Relaxed structures from a DFT study of the Σ5 (001) twist grain boundary in diamond-cubic Ge

They can include metastable forms and reference structures, such as a clean host or a free molecule. Learned potentials proposed many of the starting structures, and made any amorphous part.

One form of the boundary (Ge116), relaxed in r2SCAN:
116
Lattice="8.9756 0 0 0 8.9756 -0.0001 -0.9006 -2.6914 33.6926" pbc="T T T"
Ge 4.029 0.902 0.685
Ge 7.634 2.686 0.687
Ge 2.256 4.475 0.715
Ge 5.841 6.289 0.742
Ge 0.434 8.086 0.722
Ge 2.23 0.039 2.1
Ge 5.847 1.757 2.086
Ge 0.432 3.603 2.139
Ge 4.042 5.378 2.154
Ge 7.644 7.172 2.17
Ge 1.358 1.824 3.549
Ge 5.048 3.563 3.508
Ge 3.036 7.201 3.506
Ge 6.708 -0.021 3.556
Ge 8.531 5.382 3.63
Ge 8.523 0.902 4.934
Ge 3.215 2.774 4.889
Ge 4.859 7.996 4.894
Ge 6.772 4.456 5.087
Ge 1.31 6.313 5.087
Ge 4.033 0.897 6.196
Ge 2.918 4.825 6.266
Ge 5.164 5.945 6.266
Ge 7.818 2.649 6.502
Ge 0.257 8.123 6.495
Ge 2.109 0.295 7.601
Ge 5.962 1.501 7.599
Ge 7.275 -0.618 8.258
Ge 0.799 2.414 8.261
Ge 2.523 4.135 8.586
Ge 5.553 6.635 8.587
Ge 4.639 2.822 9.247
Ge 3.435 7.948 9.246
Ge 5.787 4.675 10.347
Ge 2.288 6.096 10.347
Ge 7.967 -0.224 10.578
Ge 0.108 2.021 10.58
Ge 4.037 0.897 10.654
Ge 7.594 3.626 11.761
Ge 0.481 7.146 11.76
Ge 4.038 5.385 11.91
Ge 5.918 0.074 11.956
Ge 2.157 1.721 11.957
Ge 8.525 5.386 13.209
Ge 1.369 -0.105 13.346
Ge 6.705 1.901 13.346
Ge 3.107 3.578 13.29
Ge 4.968 7.193 13.29
Ge 3.19 -0.914 14.747
Ge 8.525 0.898 14.709
Ge 4.885 2.71 14.747
Ge 1.325 4.508 14.69
Ge 6.75 6.264 14.69
Ge 7.618 -0.904 16.131
Ge 0.457 2.7 16.131
Ge 5.83 4.493 16.132
Ge 2.245 6.279 16.132
Ge 4.037 0.898 16.153
Ge 4.038 5.386 17.54
Ge 5.829 0.005 17.56
Ge 2.245 1.791 17.56
Ge 7.618 3.584 17.561
Ge 0.457 7.188 17.561
Ge 3.189 3.574 18.946
Ge 4.885 7.198 18.946
Ge 1.325 0.02 19.002
Ge 6.75 1.776 19.002
Ge -0.45 5.386 18.984
Ge 1.37 4.383 20.347
Ge 6.705 6.389 20.346
Ge 3.107 -0.91 20.402
Ge 4.967 2.706 20.402
Ge -0.45 0.898 20.484
Ge 5.918 4.563 21.736
Ge 2.157 6.209 21.737
Ge 4.037 0.898 21.783
Ge 7.594 -0.862 21.933
Ge 0.481 2.658 21.932
Ge 4.038 5.387 23.038
Ge 7.967 4.263 23.112
Ge 0.108 6.508 23.114
Ge 5.787 0.188 23.346
Ge 2.288 1.609 23.346
Ge 4.64 -1.664 24.446
Ge 3.435 3.462 24.445
Ge 2.522 -0.352 25.106
Ge 5.552 2.149 25.106
Ge 7.275 3.87 25.432
Ge 0.8 6.901 25.434
Ge 2.113 4.783 26.094
Ge 5.966 5.989 26.092
Ge 7.818 -1.84 27.197
Ge 0.257 3.635 27.191
Ge 2.911 0.339 27.426
Ge 5.157 1.459 27.427
Ge 4.042 5.387 27.497
Ge 6.765 -0.029 28.605
Ge 1.302 1.828 28.605
Ge 3.216 -1.712 28.799
Ge 4.86 3.509 28.804
Ge -0.449 5.382 28.759
Ge -0.457 0.901 30.063
Ge 6.716 4.46 30.144
Ge 1.367 6.304 30.136
Ge 5.039 -0.917 30.186
Ge 3.027 2.721 30.184
Ge 0.431 -0.889 31.523
Ge 4.033 0.905 31.538
Ge 7.643 2.681 31.553
Ge 2.228 4.527 31.607
Ge 5.844 6.244 31.593
Ge 7.641 -1.802 32.97
Ge 2.234 -0.005 32.951
Ge 5.819 1.809 32.977
Ge 0.441 3.598 33.006
Ge 4.046 5.381 33.008

One form of the boundary (Ge226), relaxed in r2SCAN:
226
Lattice="17.9512 0 -0.0002 0 8.9756 -0.0002 8.9695 3.2003 32.3114" pbc="T T T"
Ge 4.927 3.704 0.641
Ge 3.145 7.285 0.63
Ge 6.743 0.097 0.696
Ge 10.338 1.758 0.682
Ge 1.313 1.875 0.711
Ge 8.517 5.393 0.706
Ge 12.099 7.069 0.748
Ge 15.748 8.854 0.742
Ge 13.887 3.488 0.794
Ge 17.533 5.357 0.753
Ge 17.533 0.854 2.131
Ge 8.545 0.968 2.145
Ge 3.115 2.87 2.071
Ge 15.734 4.389 2.144
Ge 6.701 4.539 2.081
Ge 1.414 6.316 2.111
Ge 13.957 7.878 2.133
Ge 4.881 8.251 2.073
Ge 12.086 2.558 2.201
Ge 10.287 6.246 2.207
Ge 5.817 6.412 3.371
Ge 13.129 0.707 3.508
Ge 3.966 1.125 3.499
Ge 7.518 2.74 3.543
Ge 16.608 2.592 3.56
Ge 11.073 4.343 3.606
Ge 2.29 4.599 3.634
Ge 14.846 6.093 3.643
Ge 18.507 8.09 3.551
Ge 9.489 8.178 3.598
Ge 7.477 7.483 4.776
Ge 18.386 3.525 4.935
Ge 16.762 7.09 4.939
Ge 14.911 1.526 5.002
Ge 5.7 2.013 5.019
Ge 12.996 4.962 4.956
Ge 4.162 5.634 4.977
Ge 11.486 8.73 5.021
Ge 2.29 9.131 4.998
Ge 9.098 3.75 5.065
Ge 8.242 5.766 6.226
Ge 13.424 2.906 6.312
Ge 12.284 6.808 6.293
Ge 3.854 7.744 6.264
Ge 6.183 8.94 6.259
Ge 17.576 5.294 6.364
Ge 19.263 1.863 6.509
Ge 5 3.923 6.522
Ge 15.891 8.755 6.49
Ge 11.569 1.323 6.92
Ge 9.439 2.443 7.124
Ge 10.211 6.351 7.503
Ge 14.321 7.237 7.643
Ge 2.916 3.328 7.69
Ge 7.711 0.802 8.087
Ge 17.572 0.803 8.066
Ge 6.584 5.293 8.083
Ge 15.765 5.279 8.068
Ge 19.405 5.292 8.071
Ge 14.316 3.325 8.505
Ge 2.906 7.266 8.451
Ge 10.208 4.212 8.665
Ge 9.445 8.123 9.043
Ge 11.577 9.238 9.238
Ge 4.99 6.675 9.62
Ge 19.251 8.729 9.632
Ge 15.884 1.807 9.652
Ge 17.571 5.276 9.776
Ge 13.435 7.651 9.842
Ge 6.185 1.658 9.908
Ge 3.85 2.86 9.885
Ge 12.287 3.748 9.866
Ge 8.244 4.815 9.942
Ge 20.224 1.473 11.136
Ge 11.497 1.822 11.144
Ge 9.113 6.822 11.11
Ge 5.695 8.577 11.128
Ge 16.751 3.475 11.197
Ge 4.152 4.974 11.172
Ge 13.004 5.591 11.199
Ge 18.366 7.059 11.194
Ge 14.911 9.039 11.16
Ge 7.48 3.109 11.402
Ge 14.842 4.439 12.514
Ge 20.216 6.011 12.5
Ge 9.507 2.392 12.559
Ge 18.482 2.49 12.6
Ge 11.096 6.197 12.567
Ge 7.516 7.852 12.603
Ge 16.603 7.967 12.6
Ge 3.957 9.491 12.625
Ge 13.127 9.827 12.672
Ge 5.812 4.212 12.78
Ge 10.325 4.294 13.976
Ge 19.322 4.297 14.012
Ge 15.716 6.154 13.998
Ge 21.049 7.758 14.046
Ge 12.095 7.961 13.995
Ge 8.542 9.619 14.002
Ge 17.531 9.708 14.029
Ge 4.865 2.37 14.053
Ge 13.964 2.651 14.052
Ge 6.714 6.073 14.088
Ge 6.75 1.591 15.421
Ge 15.735 1.633 15.447
Ge 8.549 5.18 15.438
Ge 17.495 5.223 15.412
Ge 13.889 6.977 15.409
Ge 12.116 3.421 15.471
Ge 21.072 3.375 15.461
Ge 4.919 6.986 15.468
Ge 10.301 8.754 15.463
Ge 19.292 8.761 15.459
Ge 16.619 3.421 16.849
Ge 22.001 5.19 16.844
Ge 14.805 8.754 16.841
Ge 7.629 3.414 16.852
Ge 13.032 5.198 16.902
Ge 9.426 6.952 16.899
Ge 18.371 6.995 16.874
Ge 5.848 8.801 16.851
Ge 11.186 10.542 16.864
Ge 20.17 10.584 16.891
Ge 20.206 6.102 18.224
Ge 9.389 2.467 18.283
Ge 18.379 2.556 18.31
Ge 14.825 4.214 18.316
Ge 5.872 4.417 18.265
Ge 11.205 6.021 18.313
Ge 7.599 7.879 18.299
Ge 16.595 7.882 18.335
Ge 12.956 9.525 18.26
Ge 22.056 9.805 18.259
Ge 21.108 7.963 19.531
Ge 13.793 2.348 19.639
Ge 22.964 2.684 19.687
Ge 10.317 4.208 19.712
Ge 19.404 4.323 19.709
Ge 15.824 5.978 19.744
Ge 8.439 9.685 19.712
Ge 6.705 6.164 19.812
Ge 12.078 7.736 19.798
Ge 17.414 9.783 19.753
Ge 19.44 9.066 20.909
Ge 8.554 5.116 21.118
Ge 13.916 6.584 21.112
Ge 22.768 7.202 21.14
Ge 10.17 8.7 21.114
Ge 12.01 3.137 21.152
Ge 21.226 3.598 21.184
Ge 17.807 5.353 21.201
Ge 15.423 10.353 21.167
Ge 6.697 10.703 21.175
Ge 18.676 7.36 22.37
Ge 14.633 8.427 22.446
Ge 23.07 9.315 22.427
Ge 20.735 10.517 22.404
Ge 13.485 4.524 22.47
Ge 9.349 6.899 22.535
Ge 7.67 3.447 22.68
Ge 21.931 5.5 22.692
Ge 11.036 10.368 22.66
Ge 15.343 2.937 23.073
Ge 17.475 4.053 23.268
Ge 16.712 7.964 23.647
Ge 12.604 8.85 23.807
Ge 24.014 4.91 23.861
Ge 7.516 6.883 24.24
Ge 11.156 6.896 24.243
Ge 20.336 6.883 24.229
Ge 9.349 11.372 24.246
Ge 19.209 11.373 24.224
Ge 24.004 8.847 24.621
Ge 12.599 4.938 24.669
Ge 16.709 5.824 24.808
Ge 17.482 9.732 25.187
Ge 15.351 10.852 25.392
Ge 11.029 3.421 25.822
Ge 21.921 8.252 25.789
Ge 7.658 10.312 25.803
Ge 9.344 6.882 25.948
Ge 23.067 4.432 26.048
Ge 14.636 5.368 26.018
Ge 13.496 9.269 25.999
Ge 20.737 3.235 26.052
Ge 18.678 6.409 26.085
Ge 17.822 8.425 27.246
Ge 24.63 3.044 27.313
Ge 15.435 3.445 27.29
Ge 22.758 6.541 27.335
Ge 21.221 10.162 27.293
Ge 12.01 10.649 27.31
Ge 10.159 5.086 27.373
Ge 13.925 7.213 27.355
Ge 8.534 8.65 27.377
Ge 19.443 4.692 27.536
Ge 17.431 3.997 28.713
Ge 12.074 6.082 28.668
Ge 24.63 7.576 28.677
Ge 15.847 7.832 28.705
Ge 8.413 4.085 28.76
Ge 19.403 9.435 28.768
Ge 10.313 9.584 28.751
Ge 22.954 11.05 28.812
Ge 13.792 11.468 28.803
Ge 21.103 5.763 28.941
Ge 16.633 5.929 30.105
Ge 14.835 9.617 30.11
Ge 22.039 3.924 30.238
Ge 12.963 4.297 30.179
Ge 25.506 5.859 30.201
Ge 20.22 7.637 30.231
Ge 11.186 7.786 30.167
Ge 23.806 9.305 30.241
Ge 18.375 11.207 30.167
Ge 9.387 11.321 30.18
Ge 13.033 8.687 31.518
Ge 11.172 3.321 31.57
Ge 14.821 5.106 31.563
Ge 9.387 6.818 31.559
Ge 18.403 6.782 31.605
Ge 25.608 10.301 31.601
Ge 16.582 10.417 31.63
Ge 20.178 12.078 31.616
Ge 23.775 4.89 31.681
Ge 21.994 8.472 31.671

One form of the boundary (Ge116), relaxed in r2SCAN:
116
Lattice="8.9756 0 0 0 8.9756 -0.0014 -3.5909 4.2764 32.5502" pbc="T T T"
Ge 8.508 0.912 0.691
Ge 3.167 2.724 0.75
Ge 6.687 4.463 0.679
Ge 4.931 8.059 0.673
Ge 1.386 6.278 0.756
Ge 1.346 1.802 2.115
Ge 8.505 5.317 2.061
Ge 6.709 8.945 2.105
Ge 4.944 3.622 2.199
Ge 3.193 7.219 2.165
Ge 0.407 3.561 3.536
Ge 7.679 7.132 3.454
Ge 5.76 1.735 3.557
Ge 4.136 5.49 3.632
Ge 2.227 8.991 3.568
Ge 2.167 4.71 4.836
Ge 7.616 2.468 4.937
Ge 0.443 8.019 4.919
Ge 3.871 1.051 5.04
Ge 6.094 6.231 5.063
Ge 2.989 2.99 6.217
Ge 6.929 4.305 6.299
Ge 8.107 9.452 6.319
Ge 1.305 6.334 6.44
Ge 6.358 7.834 6.966
Ge 4.307 9.015 7.226
Ge 4.88 3.863 7.483
Ge -0.08 4.771 7.722
Ge 1.419 2.86 8.141
Ge 2.772 7.345 8.137
Ge -0.077 9.923 8.554
Ge 4.878 1.858 8.789
Ge 4.315 5.681 9.045
Ge 6.36 6.871 9.31
Ge 1.308 8.359 9.835
Ge 6.927 1.415 9.971
Ge -0.871 5.246 9.956
Ge 2.991 2.732 10.063
Ge 3.873 4.677 11.232
Ge 6.091 8.472 11.216
Ge 7.608 3.252 11.333
Ge 0.444 6.676 11.357
Ge 2.175 9.979 11.441
Ge 0.408 2.161 12.719
Ge 5.752 3.98 12.717
Ge 2.241 5.727 12.709
Ge 4.14 9.211 12.667
Ge -1.303 7.558 12.816
Ge 4.937 2.11 14.105
Ge 1.36 3.924 14.126
Ge 3.198 7.49 14.149
Ge 6.693 5.743 14.163
Ge -0.471 9.379 14.188
Ge 3.141 3.015 15.546
Ge -0.449 4.813 15.525
Ge 1.372 8.461 15.531
Ge 4.935 6.607 15.641
Ge 6.706 10.221 15.586
Ge 0.449 6.64 16.91
Ge -1.321 3.026 16.965
Ge 4.012 4.786 17.02
Ge 5.834 8.434 17.026
Ge 2.244 10.232 17.005
Ge 5.856 3.868 18.363
Ge 2.186 5.757 18.402
Ge -1.309 7.504 18.388
Ge 4.024 9.323 18.425
Ge 0.448 11.137 18.446
Ge 6.687 5.689 19.735
Ge 3.144 7.52 19.842
Ge -0.367 9.267 19.834
Ge 4.976 11.086 19.831
Ge 1.244 4.036 19.884
Ge 3.21 3.268 21.11
Ge 4.941 6.571 21.194
Ge -2.224 9.994 21.218
Ge -0.706 4.775 21.335
Ge 1.512 8.57 21.319
Ge 2.394 10.514 22.488
Ge 6.256 8.001 22.595
Ge -1.543 11.832 22.58
Ge 4.077 4.888 22.715
Ge -0.975 6.376 23.241
Ge 1.07 7.566 23.506
Ge 0.507 11.389 23.762
Ge 5.462 3.324 23.997
Ge 2.613 5.902 24.414
Ge 3.965 10.387 24.41
Ge 5.465 8.476 24.829
Ge 0.505 9.383 25.068
Ge 1.078 4.231 25.325
Ge -0.974 5.413 25.585
Ge 4.08 6.912 26.111
Ge -2.722 3.795 26.232
Ge -1.544 8.942 26.252
Ge 2.395 10.257 26.334
Ge -0.71 7.016 27.488
Ge 1.514 12.196 27.511
Ge 4.942 5.228 27.632
Ge -2.231 10.779 27.614
Ge 3.218 8.536 27.715
Ge 1.249 7.756 28.918
Ge 3.158 4.256 28.983
Ge 4.978 9.685 29.015
Ge -0.376 11.512 28.994
Ge -2.295 6.115 29.097
Ge -1.324 4.302 30.446
Ge 2.192 6.028 30.386
Ge 0.441 9.625 30.352
Ge 4.038 11.445 30.436
Ge -3.12 7.929 30.49
Ge 3.998 6.968 31.795
Ge 2.217 10.523 31.801
Ge 0.454 5.187 31.878
Ge -1.303 8.784 31.872
Ge -3.123 12.335 31.86

One form of the boundary (Ge116), relaxed in r2SCAN:
116
Lattice="8.9756 0 0.0009 0 8.9756 0.0001 3.5816 3.5807 32.6251" pbc="T T T"
Ge 8.508 0.898 0.707
Ge 3.204 2.721 0.747
Ge 6.684 4.49 0.715
Ge 1.373 6.276 0.71
Ge 4.908 8.052 0.672
Ge 1.369 1.786 2.088
Ge 8.502 5.404 2.083
Ge 3.153 7.224 2.132
Ge 6.703 8.909 2.098
Ge 4.949 3.602 2.247
Ge 0.443 3.591 3.438
Ge 5.764 1.645 3.573
Ge 4.111 5.528 3.598
Ge 7.688 7.2 3.574
Ge 2.177 8.958 3.579
Ge 7.727 2.408 4.782
Ge 2.141 4.759 4.788
Ge 3.838 0.976 5.046
Ge 6.04 6.2 5.054
Ge 9.419 8.077 5.125
Ge 3.026 3.027 6.094
Ge 6.841 4.139 6.091
Ge 8.694 0.989 6.544
Ge 1.17 6.184 6.541
Ge 5.898 7.326 7.26
Ge 3.977 8.822 7.253
Ge 4.934 3.587 7.444
Ge 1.196 2.624 7.638
Ge 8.672 4.542 7.636
Ge 2.336 7.348 8.349
Ge 7.532 8.803 8.356
Ge 4.382 1.679 8.797
Ge 5.489 5.493 8.8
Ge 2.329 2.485 9.842
Ge 7.543 4.683 9.842
Ge 9.423 8.075 9.769
Ge 3.754 6.375 10.106
Ge 6.109 9.772 10.112
Ge 6.87 2.764 11.317
Ge 2.996 4.408 11.313
Ge 8.549 6.334 11.311
Ge 1.324 9.812 11.313
Ge 4.929 8.072 11.448
Ge 4.931 3.589 12.669
Ge 8.584 1.823 12.779
Ge 10.266 5.351 12.783
Ge 6.745 7.148 12.788
Ge 3.12 8.994 12.799
Ge 4.032 1.835 14.17
Ge 9.419 3.589 14.248
Ge 5.832 5.341 14.173
Ge 2.248 7.151 14.174
Ge 7.626 8.989 14.151
Ge 2.257 2.714 15.635
Ge 7.601 4.457 15.64
Ge 4.052 6.269 15.602
Ge 9.409 8.059 15.567
Ge 5.838 9.892 15.57
Ge 8.508 6.288 17.022
Ge 4.96 8.099 16.985
Ge 10.304 9.842 16.99
Ge 6.722 2.664 17.054
Ge 3.152 4.497 17.058
Ge 3.142 8.968 18.377
Ge 4.935 3.567 18.474
Ge 10.313 5.406 18.45
Ge 6.728 7.215 18.451
Ge 8.529 10.722 18.454
Ge 9.441 3.563 19.825
Ge 5.816 5.409 19.837
Ge 2.295 7.206 19.841
Ge 3.976 10.734 19.846
Ge 7.629 8.968 19.955
Ge 7.631 4.485 21.177
Ge 11.236 2.744 21.312
Ge 4.011 6.222 21.313
Ge 9.565 8.148 21.312
Ge 5.691 9.793 21.307
Ge 6.452 2.785 22.513
Ge 8.806 6.181 22.519
Ge 5.017 7.873 22.783
Ge 10.232 10.072 22.783
Ge 3.137 4.482 22.856
Ge 7.072 7.063 23.825
Ge 8.179 10.878 23.828
Ge 5.029 3.754 24.268
Ge 10.225 5.208 24.276
Ge 3.888 8.014 24.989
Ge 11.364 9.932 24.986
Ge 7.627 8.969 25.18
Ge 8.583 3.735 25.371
Ge 6.663 5.23 25.365
Ge 11.39 6.372 26.084
Ge 3.867 11.568 26.081
Ge 5.72 8.417 26.534
Ge 9.535 9.53 26.531
Ge 3.141 4.479 27.499
Ge 6.52 6.356 27.571
Ge 8.723 11.581 27.579
Ge 10.419 7.798 27.836
Ge 4.834 10.148 27.842
Ge 10.383 3.598 29.046
Ge 8.449 7.028 29.027
Ge 4.873 5.356 29.05
Ge 6.797 10.912 29.052
Ge 12.117 8.965 29.187
Ge 7.611 8.954 30.378
Ge 5.857 3.648 30.527
Ge 9.407 5.333 30.493
Ge 4.058 7.153 30.541
Ge 11.191 10.77 30.537
Ge 11.188 6.28 31.914
Ge 5.876 8.067 31.91
Ge 9.356 9.835 31.878
Ge 4.052 11.659 31.918
Ge 7.652 4.505 31.953
